Relaxed crystal structures

BaAgF6 (R-3m), relaxed in r2SCAN:
{"group": "R-3m", "cell": {"a": 7.539, "c": 7.211}, "sites": [["Ag", "3a", 0, 0, 0], ["Ba", "3b", 0, 0, 0.5], ["F", "18h", 0.1179, 0.8821, 0.1727]]}

CsTaF6 (R-3m), relaxed in r2SCAN:
{"group": "R-3m", "cell": {"a": 8.047, "c": 8.136}, "sites": [["Ta", "3a", 0, 0, 0], ["Cs", "3b", 0, 0, 0.5], ["F", "18h", 0.1107, 0.8893, 0.1378]]}

CsAsF6 (R-3m), relaxed in r2SCAN:
{"group": "R-3m", "cell": {"a": 7.837, "c": 7.909}, "sites": [["As", "3a", 0, 0, 0], ["Cs", "3b", 0, 0, 0.5], ["F", "18h", 0.1043, 0.8957, 0.1281]]}

KAsF6 (R-3), relaxed in r2SCAN:
{"group": "R-3", "cell": {"a": 7.304, "c": 7.167}, "sites": [["As", "3a", 0, 0, 0], ["K", "3b", 0, 0, 0.5], ["F", "18f", 0.1496, 0.9315, 0.1421]]}

KAsF6 (R-3m), relaxed in r2SCAN:
{"group": "R-3m", "cell": {"a": 7.376, "c": 7.153}, "sites": [["As", "3a", 0, 0, 0], ["K", "3b", 0, 0, 0.5], ["F", "18h", 0.1104, 0.8896, 0.1424]]}

KVF6 (R-3m), relaxed in r2SCAN:
{"group": "R-3m", "cell": {"a": 7.391, "c": 7.195}, "sites": [["V", "3a", 0, 0, 0], ["K", "3b", 0, 0, 0.5], ["F", "18h", 0.1128, 0.8872, 0.1449]]}

CsAsF6 (R-3m), relaxed in r2SCAN:
{"group": "R-3m", "cell": {"a": 5.681, "c": 15.246}, "sites": [["As", "3a", 0, 0, 0], ["Cs", "3b", 0, 0, 0.5], ["F", "18h", 0.8554, 0.1446, 0.0659]]}

RbAsF6 (R-3m), relaxed in r2SCAN:
{"group": "R-3m", "cell": {"a": 5.432, "c": 14.852}, "sites": [["As", "3a", 0, 0, 0], ["Rb", "3b", 0, 0, 0.5], ["F", "18h", 0.8491, 0.1509, 0.0678]]}

TlAsF6 (R-3m), relaxed in r2SCAN:
{"group": "R-3m", "cell": {"a": 7.577, "c": 7.507}, "sites": [["As", "3a", 0, 0, 0], ["Tl", "3b", 0, 0, 0.5], ["F", "18h", 0.1078, 0.8922, 0.1354]]}

InTaF6 (R-3m), relaxed in r2SCAN:
{"group": "R-3m", "cell": {"a": 7.702, "c": 7.903}, "sites": [["Ta", "3a", 0, 0, 0], ["In", "3b", 0, 0, 0.5], ["F", "18h", 0.1157, 0.8843, 0.1419]]}

TlTaF6 (R-3m), relaxed in r2SCAN:
{"group": "R-3m", "cell": {"a": 7.753, "c": 7.804}, "sites": [["Ta", "3a", 0, 0, 0], ["Tl", "3b", 0, 0, 0.5], ["F", "18h", 0.1148, 0.8852, 0.144]]}

CsTaF6 (R-3), relaxed in r2SCAN:
{"group": "R-3", "cell": {"a": 7.868, "c": 8.115}, "sites": [["Ta", "3a", 0, 0, 0], ["Cs", "3b", 0, 0, 0.5], ["F", "18f", 0.1664, 0.9499, 0.1381]]}

CsTaF6 (R-3m), relaxed in r2SCAN:
{"group": "R-3m", "cell": {"a": 5.763, "c": 16.042}, "sites": [["Ta", "3a", 0, 0, 0], ["Cs", "3b", 0, 0, 0.5], ["F", "18h", 0.8446, 0.1554, 0.069]]}
